Relaxed structures from a DFT study of an O vacancy near the interface of SiO2 on the polar faces of GaN

They can include metastable forms and reference structures, such as a clean host or a free molecule. Learned potentials proposed many of the starting structures, and made any amorphous part.

A periodic cell (Ga79H6N75O72Si33, charge +1, net moment 1 μB), relaxed in r2SCAN:
265
Lattice="11.4786 0 0 -0.4415 11.4701 0 0.483 -0.349 25.1699" pbc="T T T"
N 2.29 8.861 0.377
N 8.481 7.254 0.511
N 4.577 11.13 0.597
N 9.395 4.222 0.687
N 6.262 4.924 0.715
N 3.247 5.803 0.687
N 0.118 6.522 0.71
N 5.417 8.023 0.716
N 1.89 0.508 0.835
N 1.02 3.513 0.828
N 10.711 9.614 0.821
N 7.72 10.391 0.828
N 10.314 1.226 0.887
N 7.2 1.953 0.867
N 4.129 2.764 0.959
Ga 4.053 9.373 1.219
Ga 8.035 5.472 1.268
Ga 1.859 7.111 1.275
Ga 10.268 7.787 1.277
Ga 7.228 8.589 1.347
Ga 1.027 10.136 1.316
Ga 6.751 0.145 1.378
Ga 3.717 0.922 1.361
Ga 8.98 2.468 1.429
Ga 2.771 4.022 1.423
Ga 11.13 4.779 1.361
Ga 5.027 6.218 1.415
Ga 0.558 1.744 1.501
Ga 5.9 3.223 1.511
Ga 9.452 10.934 1.492
N 8.062 5.527 3.247
N 1.9 7.076 3.239
N 10.254 7.809 3.248
N 4.087 9.341 3.207
N 6.75 0.15 3.33
N 3.68 0.922 3.325
N 2.77 4.014 3.345
N 11.15 4.755 3.31
N 4.99 6.279 3.325
N 7.192 8.567 3.281
N 1.026 10.101 3.266
N 0.583 1.71 3.412
N 8.952 2.468 3.374
N 5.876 3.224 3.42
N 9.417 10.878 3.408
Ga 0.119 6.551 3.915
Ga 8.51 7.289 3.948
Ga 5.414 8.081 3.933
Ga 2.347 8.846 3.938
Ga 1.912 0.409 3.97
Ga 10.287 1.202 4.029
Ga 7.192 1.928 4.009
Ga 4.091 2.713 3.999
Ga 1.002 3.506 3.998
Ga 9.379 4.267 3.965
Ga 6.326 5.02 3.996
Ga 3.214 5.799 3.959
Ga 10.743 9.576 3.953
Ga 7.636 10.35 3.979
Ga 4.544 11.107 3.961
N 1.895 0.402 5.914
N 7.174 1.935 5.939
N 4.079 2.717 5.942
N 1 3.485 5.922
N 9.372 4.266 5.909
N 6.308 5.022 5.93
N 3.228 5.784 5.894
N 0.128 6.543 5.875
N 8.506 7.297 5.901
N 5.426 8.071 5.893
N 2.349 8.849 5.889
N 10.749 9.58 5.898
N 7.635 10.345 5.924
N 4.545 11.109 5.916
N 10.287 1.186 5.967
Ga 8.939 2.473 6.545
Ga 11.149 4.751 6.539
Ga 1.906 7.059 6.514
Ga 10.272 7.813 6.545
Ga 6.755 0.149 6.575
Ga 3.652 0.914 6.558
Ga 0.596 1.694 6.573
Ga 5.859 3.235 6.564
Ga 2.751 4.014 6.564
Ga 8.057 5.528 6.603
Ga 4.985 6.292 6.58
Ga 7.189 8.568 6.579
Ga 4.112 9.331 6.579
Ga 1.016 10.103 6.584
Ga 9.415 10.841 6.554
N 1.928 7.057 8.436
N 6.764 0.149 8.525
N 3.643 0.914 8.505
N 0.608 1.681 8.524
N 8.921 2.465 8.467
N 5.845 3.239 8.505
N 2.719 4.022 8.499
N 11.141 4.727 8.476
N 4.989 6.285 8.537
N 10.264 7.81 8.492
N 7.197 8.568 8.538
N 4.127 9.327 8.544
N 9.434 10.823 8.497
N 8.034 5.519 8.56
N 1.017 10.104 8.554
Ga 10.269 1.185 9.025
Ga 0.159 6.532 9.012
Ga 7.164 1.958 9.141
Ga 4.05 2.739 9.072
Ga 9.374 4.23 9.141
Ga 4.545 11.143 9.133
Ga 1.909 0.409 9.237
Ga 0.976 3.472 9.196
Ga 6.263 4.995 9.249
Ga 3.215 5.784 9.186
Ga 8.513 7.295 9.207
Ga 5.459 8.039 9.216
Ga 2.336 8.807 9.151
Ga 10.747 9.554 9.216
Ga 7.674 10.352 9.177
N 10.233 1.192 10.9
N 0.222 6.529 10.876
N 3.986 2.767 10.953
N 7.124 1.961 11.086
N 9.355 4.211 11.077
N 3.226 5.774 11.105
N 2.374 8.806 11.095
N 7.739 10.374 11.122
N 4.533 11.159 11.108
N 0.899 3.439 11.215
N 8.509 7.275 11.18
N 5.482 8.057 11.233
N 10.789 9.493 11.249
N 1.928 0.414 11.292
N 6.213 4.963 11.257
Ga 4.128 9.351 11.494
Ga 11.104 4.851 11.619
Ga 6.797 0.165 11.713
Ga 0.433 1.58 11.713
Ga 8.919 2.421 11.678
Ga 5.719 3.124 11.733
Ga 10.347 7.601 11.683
Ga 9.536 10.913 11.689
Ga 3.75 1.055 11.753
Ga 2.718 4.008 11.799
Ga 8.014 5.456 11.777
Ga 1.894 7.007 11.795
Ga 7.27 8.622 11.893
Ga 1.093 10.039 11.921
Ga 4.91 6.274 11.972
O 10.622 6.045 13.07
O 10.947 0.32 13.195
O 4.885 2.02 13.203
H 2.738 3.947 13.321
H 1.681 6.932 13.303
O 8.916 1.974 13.435
O 6.184 11.282 13.446
O 8.169 5.31 13.566
O 7.407 8.924 13.687
O 1.463 9.749 13.662
O 4.792 6.377 13.798
Si 9.806 0.916 14.262
Si 9.592 5.574 14.254
Si 7.062 10.34 14.409
Si 4.949 2.394 14.811
O 8.481 11.11 14.758
O 6.042 3.612 14.879
O 3.142 8.057 14.943
O 10.116 4.234 14.966
Si 2.37 9.478 14.951
O 3.533 10.622 14.969
Si 3.92 6.652 15.133
O 3.486 2.873 15.303
O 2.812 5.458 15.318
O 9.611 6.812 15.299
O 10.562 1.666 15.477
O 0.96 3.489 15.671
O 6.09 10.213 15.714
O 5.416 1.173 15.755
Si 10.873 3.192 15.938
Si 2.48 3.988 15.908
O 7.356 5.811 16.048
Si 4.726 11.051 15.986
Si 6.763 4.283 16.172
O 1.498 9.569 16.297
Si 8.498 6.922 16.453
O 4.769 6.75 16.556
O 7.89 3.262 16.709
O 8.15 8.497 16.664
O 10.453 9.872 16.85
O 5.611 4.404 17.314
O 10.335 3.333 17.48
O 2.635 4.046 17.494
Si 0.447 9.576 17.491
Si 8.977 9.634 17.487
O 4.226 10.756 17.5
O 8.055 10.948 17.691
Si 5.247 5.891 17.871
O 9.089 6.459 17.889
Si 8.805 3.176 18.053
O 0.463 8.135 18.26
O 0.872 10.757 18.539
O 6.572 6.39 18.719
O 8.549 1.794 18.838
Si 2.707 4.816 18.889
O 4.029 5.761 18.926
Si 4.846 -0.218 19.029
Si 7.97 0.297 19.003
O 9.343 9.177 19.009
O 8.342 4.334 19.102
O 1.403 5.749 19.127
Si 8.113 5.941 19.077
O 6.38 0.257 19.182
O 3.943 1.112 19.267
Si 0.957 7.251 19.523
O 2.807 3.611 19.944
O 3.997 10.017 20.042
Si 1.16 -0.202 20.073
O 2.27 7.971 20.137
O 1.631 1.323 20.341
Si 3.085 2.062 20.267
Si 9.395 10.085 20.356
O 8.108 11.054 20.35
O 8.593 6.581 20.483
O 10.655 11.083 20.495
O 11.234 7.116 20.631
Si 2.822 9.279 20.9
O 1.615 10.341 21.048
Si 9.774 7.353 21.278
O 9.457 8.93 21.474
O 3.957 2.211 21.625
O 5.313 0.072 22.397
O 3.137 8.737 22.435
Si 4.813 1.541 22.793
O 9.714 6.783 22.837
O 5.036 4.869 23.364
O 2.439 5.603 23.44
O 5.488 8.84 23.43
O 5.959 2.439 23.52
O 9.795 2.269 23.596
O 8.431 4.476 23.611
O 11.166 4.596 23.56
O 0.868 7.85 23.584
O 1.109 1.254 23.731
O 7.031 6.555 23.659
O 7.706 -0.303 23.769
O 8.239 8.652 23.809
Si 2.172 8.764 23.75
O 1.729 10.314 23.801
Ga 5.527 10.635 23.791
O 9.873 10.684 23.793
Ga 6.654 4.135 23.928
Ga 0.696 6.054 23.913
Si 8.58 7.085 23.944
O 3.681 1.179 23.958
Si 9.846 3.805 24.034
Ga 10.849 0.915 24.085
Si 3.851 5.585 24.114
Si 5.785 7.491 24.151
Si 8.42 10.186 24.226
Si 2.322 0.374 24.254
H 7.66 1.583 25.012
H 1.476 3.077 24.978
H 11.135 9.348 24.971
H 4.695 2.42 25.115

A periodic cell (Ga79H6N75O72Si33, charge +2), relaxed in r2SCAN:
265
Lattice="11.4786 0 0 -0.4415 11.4701 0 0.483 -0.349 25.1699" pbc="T T T"
N 2.338 8.834 0.346
N 8.52 7.135 0.472
N 3.242 5.783 0.644
N 5.548 8.051 0.615
N 4.577 11.14 0.59
N 9.429 4.178 0.725
N 6.287 4.912 0.686
N 0.138 6.503 0.697
N 1.904 0.504 0.797
N 1.039 3.494 0.821
N 10.734 9.585 0.794
N 7.743 10.36 0.835
N 10.318 1.192 0.853
N 7.216 1.939 0.867
N 4.141 2.744 0.958
Ga 4.112 9.345 1.155
Ga 5.066 6.267 1.318
Ga 1.867 7.12 1.268
Ga 10.291 7.758 1.273
Ga 1.06 10.119 1.286
Ga 6.76 0.126 1.382
Ga 3.719 0.9 1.384
Ga 11.17 4.766 1.389
Ga 8.064 5.418 1.353
Ga 7.315 8.541 1.371
Ga 0.562 1.715 1.484
Ga 8.996 2.417 1.456
Ga 5.91 3.203 1.5
Ga 2.783 3.982 1.457
Ga 9.478 10.903 1.484
N 5.01 6.274 3.245
N 1.921 7.061 3.216
N 10.274 7.785 3.235
N 4.122 9.316 3.159
N 1.05 10.084 3.236
N 6.77 0.131 3.323
N 3.694 0.903 3.326
N 11.171 4.739 3.318
N 8.08 5.497 3.277
N 7.237 8.537 3.284
N 0.597 1.693 3.392
N 8.973 2.442 3.382
N 5.893 3.211 3.402
N 2.789 3.999 3.353
N 9.443 10.857 3.395
Ga 3.244 5.794 3.942
Ga 0.145 6.536 3.923
Ga 5.44 8.063 3.915
Ga 2.379 8.835 3.916
Ga 10.77 9.556 3.947
Ga 1.924 0.389 3.969
Ga 10.311 1.175 4.039
Ga 7.206 1.911 4.015
Ga 4.113 2.693 4.008
Ga 1.019 3.482 4.009
Ga 9.405 4.236 3.99
Ga 6.323 5.009 3.991
Ga 8.542 7.267 3.974
Ga 7.663 10.334 3.981
Ga 4.564 11.08 3.953
N 1.909 0.387 5.905
N 7.19 1.923 5.935
N 4.097 2.702 5.938
N 1.017 3.467 5.922
N 9.392 4.248 5.918
N 6.319 5.011 5.918
N 3.252 5.774 5.872
N 0.149 6.528 5.871
N 8.529 7.278 5.909
N 5.447 8.055 5.87
N 2.371 8.835 5.865
N 10.77 9.562 5.886
N 7.656 10.33 5.918
N 4.563 11.092 5.901
N 10.306 1.168 5.966
Ga 1.929 7.048 6.51
Ga 6.771 0.133 6.574
Ga 3.669 0.896 6.557
Ga 0.614 1.677 6.583
Ga 8.956 2.453 6.555
Ga 5.875 3.223 6.569
Ga 2.77 4.004 6.564
Ga 11.169 4.736 6.55
Ga 8.07 5.51 6.611
Ga 5.002 6.282 6.582
Ga 10.295 7.799 6.554
Ga 7.206 8.553 6.58
Ga 4.132 9.315 6.572
Ga 1.036 10.086 6.582
Ga 9.436 10.823 6.559
N 1.944 7.046 8.428
N 6.779 0.138 8.518
N 3.658 0.902 8.496
N 0.623 1.67 8.526
N 8.936 2.453 8.47
N 5.859 3.231 8.502
N 2.734 4.013 8.493
N 11.156 4.716 8.481
N 5.004 6.275 8.531
N 10.281 7.798 8.492
N 7.212 8.556 8.531
N 4.144 9.314 8.531
N 1.033 10.092 8.547
N 9.451 10.81 8.495
N 8.046 5.506 8.56
Ga 10.284 1.172 9.033
Ga 0.176 6.521 9.021
Ga 7.177 1.946 9.143
Ga 4.063 2.728 9.071
Ga 2.354 8.796 9.15
Ga 4.558 11.13 9.13
Ga 1.924 0.396 9.241
Ga 0.991 3.461 9.205
Ga 9.387 4.219 9.151
Ga 3.23 5.775 9.188
Ga 8.527 7.284 9.21
Ga 5.474 8.029 9.219
Ga 10.764 9.542 9.222
Ga 7.689 10.341 9.178
Ga 6.275 4.986 9.258
N 10.245 1.183 10.904
N 3.996 2.758 10.948
N 0.235 6.52 10.883
N 7.133 1.953 11.083
N 9.365 4.205 11.085
N 3.238 5.767 11.104
N 2.389 8.798 11.091
N 7.751 10.365 11.119
N 4.544 11.151 11.1
N 0.91 3.432 11.22
N 8.521 7.267 11.176
N 5.495 8.051 11.229
N 10.8 9.485 11.247
N 1.94 0.405 11.29
N 6.22 4.958 11.264
Ga 4.142 9.345 11.499
Ga 11.114 4.845 11.633
Ga 6.809 0.157 11.71
Ga 0.444 1.571 11.721
Ga 8.929 2.412 11.681
Ga 5.728 3.116 11.734
Ga 10.357 7.593 11.691
Ga 9.547 10.905 11.695
Ga 3.763 1.047 11.752
Ga 2.732 4 11.798
Ga 8.023 5.452 11.784
Ga 1.908 7 11.8
Ga 7.282 8.614 11.892
Ga 1.104 10.029 11.918
Ga 4.917 6.273 11.984
O 10.621 6.052 13.079
O 10.949 0.313 13.201
O 4.897 2.018 13.199
H 2.763 3.942 13.319
H 1.701 6.928 13.307
O 8.911 1.961 13.434
O 6.179 11.255 13.436
O 8.164 5.33 13.575
O 7.424 8.911 13.685
O 1.461 9.728 13.656
O 4.772 6.431 13.804
Si 9.802 0.907 14.267
Si 9.588 5.581 14.265
Si 7.063 10.323 14.405
Si 4.949 2.391 14.809
O 8.475 11.103 14.761
O 6.029 3.622 14.889
O 10.107 4.229 14.96
O 3.089 8.051 15.019
Si 2.352 9.488 14.962
O 3.536 10.613 14.952
Si 3.899 6.657 15.151
O 3.479 2.853 15.295
O 2.81 5.441 15.299
O 9.608 6.804 15.328
O 10.548 1.66 15.484
O 5.425 1.167 15.742
O 0.951 3.479 15.655
O 6.085 10.197 15.706
Si 10.865 3.189 15.933
Si 2.472 3.975 15.889
Si 4.728 11.045 15.968
O 7.342 5.813 16.072
Si 6.748 4.284 16.187
O 1.463 9.662 16.291
Si 8.485 6.922 16.472
O 4.747 6.73 16.578
O 7.881 3.265 16.717
O 8.132 8.497 16.68
O 10.404 9.918 16.85
O 5.602 4.391 17.335
O 10.33 3.338 17.479
O 2.625 4.043 17.475
Si 0.402 9.619 17.473
Si 8.94 9.649 17.497
O 4.224 10.764 17.486
O 7.994 10.945 17.708
Si 5.219 5.872 17.893
O 9.063 6.475 17.922
Si 8.801 3.179 18.054
O 0.415 8.152 18.195
O 0.808 10.77 18.564
O 8.545 1.797 18.843
O 6.542 6.369 18.76
Si 2.651 4.82 18.865
O 3.994 5.734 18.944
Si 4.813 -0.187 19.006
Si 7.929 0.317 19.009
O 9.325 9.204 19.026
O 8.34 4.33 19.117
O 1.345 5.762 19.075
Si 8.089 5.932 19.097
O 6.338 0.308 19.198
O 3.886 1.134 19.225
Si 0.922 7.275 19.452
O 2.68 3.61 19.923
O 2.263 7.977 20.026
O 3.963 10.056 20.032
Si 1.121 -0.221 20.108
Si 3.039 2.077 20.237
O 1.621 1.289 20.41
Si 9.347 10.107 20.375
O 8.062 11.076 20.364
O 8.581 6.555 20.523
O 11.214 7.195 20.596
O 10.618 11.084 20.561
Si 2.799 9.255 20.842
O 1.565 10.278 21.051
Si 9.758 7.392 21.257
O 9.357 8.941 21.498
O 3.978 2.296 21.552
O 3.134 8.646 22.347
O 5.292 0.166 22.413
Si 4.788 1.644 22.753
O 9.791 6.835 22.839
O 4.985 5.071 23.344
O 2.32 5.462 23.378
O 5.939 2.581 23.459
O 5.36 8.861 23.456
O 9.742 2.278 23.613
O 11.194 4.583 23.577
O 7.048 6.481 23.56
O 0.915 7.874 23.587
O 1.052 1.169 23.694
O 8.569 4.69 23.722
Si 2.25 8.758 23.706
O 7.661 -0.279 23.809
O 1.931 10.336 23.751
O 9.801 10.611 23.758
Ga 5.464 10.685 23.784
O 3.62 1.338 23.907
Ga 6.552 4.258 23.94
Ga 0.654 6.099 23.909
Si 8.674 6.418 23.911
O 7.942 8.617 23.861
Ga 10.793 0.853 24.057
Si 9.939 3.77 24.117
Si 3.667 5.316 24.112
Si 6.45 7.927 24.083
Si 2.34 0.397 24.217
Si 8.349 10.165 24.238
H 11.148 9.299 24.944
H 7.689 1.564 25.012
H 1.492 3.073 24.97
H 4.666 2.377 25.114

A periodic cell (Ga79H6N75O72Si33), relaxed in r2SCAN:
265
Lattice="11.4786 0 0 -0.4415 11.4701 0 0.483 -0.349 25.1699" pbc="T T T"
N 8.551 7.127 0.474
N 9.446 4.16 0.74
N 6.265 4.936 0.704
N 3.262 5.868 0.696
N 5.576 8.067 0.659
N 2.388 8.796 0.728
N 4.585 11.124 0.657
N 1.929 0.391 0.782
N 10.373 1.173 0.832
N 1.07 3.472 0.805
N 0.182 6.485 0.777
N 10.77 9.553 0.813
N 7.237 1.948 0.884
N 7.76 10.369 0.868
N 4.137 2.73 0.964
Ga 8.062 5.405 1.334
Ga 5.027 6.295 1.344
Ga 10.326 7.728 1.278
Ga 4.124 9.333 1.273
Ga 6.764 0.13 1.384
Ga 3.715 0.885 1.387
Ga 0.642 1.677 1.42
Ga 9.037 2.395 1.433
Ga 2.823 4.08 1.365
Ga 11.202 4.743 1.39
Ga 1.918 7.091 1.412
Ga 7.339 8.535 1.362
Ga 1.11 10.036 1.363
Ga 5.908 3.212 1.481
Ga 9.519 10.88 1.46
N 6.789 0.135 3.345
N 3.705 0.9 3.349
N 2.813 4.005 3.327
N 11.188 4.724 3.337
N 8.098 5.489 3.279
N 5.034 6.283 3.299
N 10.291 7.777 3.267
N 7.263 8.536 3.3
N 4.167 9.322 3.281
N 1.051 10.083 3.331
N 0.63 1.686 3.362
N 8.998 2.429 3.376
N 5.91 3.211 3.403
N 1.926 7.038 3.367
N 9.466 10.852 3.393
Ga 1.936 0.387 3.978
Ga 10.346 1.171 4.01
Ga 7.226 1.914 3.998
Ga 4.117 2.701 3.978
Ga 1.056 3.475 3.975
Ga 9.423 4.226 3.973
Ga 6.339 5.009 3.983
Ga 3.267 5.776 3.968
Ga 0.151 6.52 3.953
Ga 8.56 7.26 3.97
Ga 5.475 8.06 3.952
Ga 2.398 8.831 3.954
Ga 10.78 9.548 3.967
Ga 7.685 10.335 3.966
Ga 4.585 11.091 3.977
N 1.921 0.394 5.93
N 7.207 1.926 5.937
N 4.111 2.705 5.937
N 1.034 3.465 5.916
N 9.404 4.244 5.919
N 6.337 5.008 5.928
N 3.272 5.766 5.914
N 0.152 6.522 5.915
N 8.54 7.275 5.923
N 5.469 8.053 5.918
N 2.386 8.839 5.921
N 10.774 9.56 5.92
N 7.671 10.332 5.925
N 4.579 11.102 5.939
N 10.324 1.169 5.96
Ga 8.972 2.452 6.54
Ga 11.182 4.728 6.543
Ga 1.942 7.044 6.515
Ga 6.79 0.138 6.569
Ga 3.681 0.906 6.553
Ga 0.626 1.683 6.575
Ga 5.888 3.223 6.554
Ga 2.784 3.999 6.558
Ga 8.085 5.506 6.604
Ga 5.021 6.277 6.59
Ga 10.302 7.795 6.563
Ga 7.226 8.556 6.584
Ga 4.148 9.318 6.583
Ga 1.047 10.089 6.585
Ga 9.448 10.829 6.553
N 1.952 7.048 8.446
N 6.791 0.143 8.525
N 3.665 0.909 8.505
N 0.629 1.677 8.533
N 8.947 2.456 8.47
N 5.868 3.234 8.502
N 2.74 4.016 8.5
N 11.164 4.716 8.488
N 5.016 6.277 8.549
N 10.287 7.801 8.511
N 7.225 8.563 8.547
N 9.459 10.82 8.503
N 8.056 5.508 8.568
N 4.154 9.318 8.556
N 1.039 10.097 8.564
Ga 10.292 1.179 9.03
Ga 0.184 6.523 9.018
Ga 7.186 1.952 9.132
Ga 4.072 2.733 9.062
Ga 9.396 4.221 9.145
Ga 2.361 8.799 9.149
Ga 4.568 11.138 9.121
Ga 1.931 0.402 9.23
Ga 1.001 3.468 9.197
Ga 3.239 5.778 9.186
Ga 8.535 7.286 9.209
Ga 5.486 8.033 9.218
Ga 10.768 9.549 9.217
Ga 7.699 10.348 9.176
Ga 6.285 4.988 9.252
N 10.252 1.192 10.91
N 3.999 2.767 10.942
N 0.237 6.527 10.887
N 7.137 1.963 11.079
N 9.369 4.211 11.089
N 3.242 5.776 11.109
N 2.393 8.806 11.101
N 7.756 10.374 11.124
N 4.546 11.162 11.097
N 0.916 3.445 11.223
N 8.523 7.274 11.183
N 5.499 8.058 11.236
N 10.8 9.493 11.247
N 1.942 0.414 11.297
N 6.221 4.967 11.269
Ga 4.147 9.355 11.487
Ga 11.115 4.855 11.631
Ga 6.81 0.166 11.697
Ga 3.764 1.056 11.739
Ga 0.455 1.589 11.7
Ga 8.931 2.418 11.679
Ga 5.731 3.126 11.721
Ga 10.36 7.606 11.684
Ga 9.549 10.911 11.699
Ga 2.739 4.01 11.793
Ga 8.025 5.458 11.777
Ga 1.911 7.007 11.799
Ga 7.284 8.621 11.889
Ga 1.101 10.035 11.912
Ga 4.917 6.285 11.985
O 10.617 6.064 13.082
O 10.914 0.296 13.219
O 4.886 2.041 13.191
H 2.769 3.947 13.315
H 1.7 6.929 13.306
O 8.893 1.967 13.435
O 6.162 11.263 13.422
O 8.155 5.34 13.572
O 7.412 8.921 13.685
O 1.402 9.72 13.658
O 4.743 6.459 13.808
Si 9.775 0.908 14.271
Si 9.578 5.595 14.261
Si 7.034 10.331 14.398
Si 4.931 2.421 14.794
O 8.431 11.121 14.779
O 5.999 3.659 14.875
O 10.099 4.241 14.947
O 3.492 10.639 14.908
O 3.054 8.075 15.029
Si 2.308 9.508 14.956
Si 3.863 6.679 15.151
O 3.464 2.874 15.3
O 2.778 5.457 15.289
O 9.585 6.814 15.327
O 10.521 1.671 15.485
O 0.934 3.478 15.646
O 5.418 1.186 15.703
O 6.031 10.195 15.68
Si 10.845 3.199 15.926
Si 2.449 3.992 15.89
Si 4.687 11.07 15.927
O 7.295 5.858 16.048
Si 6.715 4.327 16.173
O 1.425 9.7 16.285
Si 8.449 6.953 16.459
O 4.701 6.749 16.582
O 8.102 8.529 16.65
O 7.859 3.314 16.689
O 10.351 9.984 16.793
O 5.568 4.416 17.322
Si 0.327 9.609 17.439
O 4.164 10.822 17.432
O 10.305 3.368 17.465
O 2.588 4.072 17.473
Si 8.898 9.698 17.46
O 7.932 10.98 17.662
Si 5.17 5.889 17.899
O 9.009 6.498 17.909
Si 8.771 3.211 18.033
O 0.244 8.087 18.034
O 0.734 10.69 18.592
O 8.519 1.823 18.801
O 6.495 6.387 18.751
Si 2.593 4.841 18.875
O 3.945 5.747 18.945
Si 4.756 -0.119 18.953
Si 7.879 0.351 18.97
O 9.29 9.262 18.983
O 6.287 0.376 19.126
O 8.298 4.352 19.095
O 1.286 5.788 19.053
Si 8.044 5.956 19.094
O 3.834 1.204 19.164
Si 0.815 7.313 19.344
O 2.137 8.139 19.734
O 2.614 3.627 19.923
O 3.915 10.117 19.94
Si 1.079 -0.242 20.128
Si 2.97 2.085 20.227
O 1.55 1.293 20.331
O 8.01 11.109 20.318
Si 9.291 10.132 20.358
O 8.539 6.568 20.507
O 11.142 7.264 20.519
O 10.573 11.084 20.576
Si 2.762 9.258 20.721
O 1.571 10.31 21.073
Si 9.708 7.415 21.256
O 9.262 8.956 21.456
O 3.876 2.238 21.553
O 3.2 8.445 22.028
O 5.367 0.229 22.412
Si 4.727 1.652 22.771
O 9.751 6.874 22.814
O 4.943 5.406 23.388
O 1.135 0.53 23.542
O 5.787 2.703 23.452
O 5.289 8.845 23.5
O 9.937 2.267 23.602
O 11.144 4.684 23.601
O 2.317 5.072 23.595
O 7.099 6.496 23.593
O 1.115 7.815 23.599
Si 2.702 8.305 23.622
O 8.585 4.657 23.748
O 9.707 10.612 23.728
O 2.652 10.039 23.826
Ga 5.355 10.678 23.825
O 7.566 -0.242 23.913
O 3.61 1.223 23.921
Si 8.712 6.353 23.919
O 7.856 8.68 23.866
Ga 10.899 0.768 24.036
Ga 6.324 4.398 23.964
Ga 0.817 6.041 23.969
Si 3.588 5.954 24.045
Si 9.971 3.769 24.126
Si 6.416 7.918 24.108
Si 2.51 0.038 24.177
Si 8.277 10.198 24.267
H 7.695 1.553 25.03
H 1.58 3.165 24.95
H 11.258 9.236 24.957
H 4.668 2.37 25.118
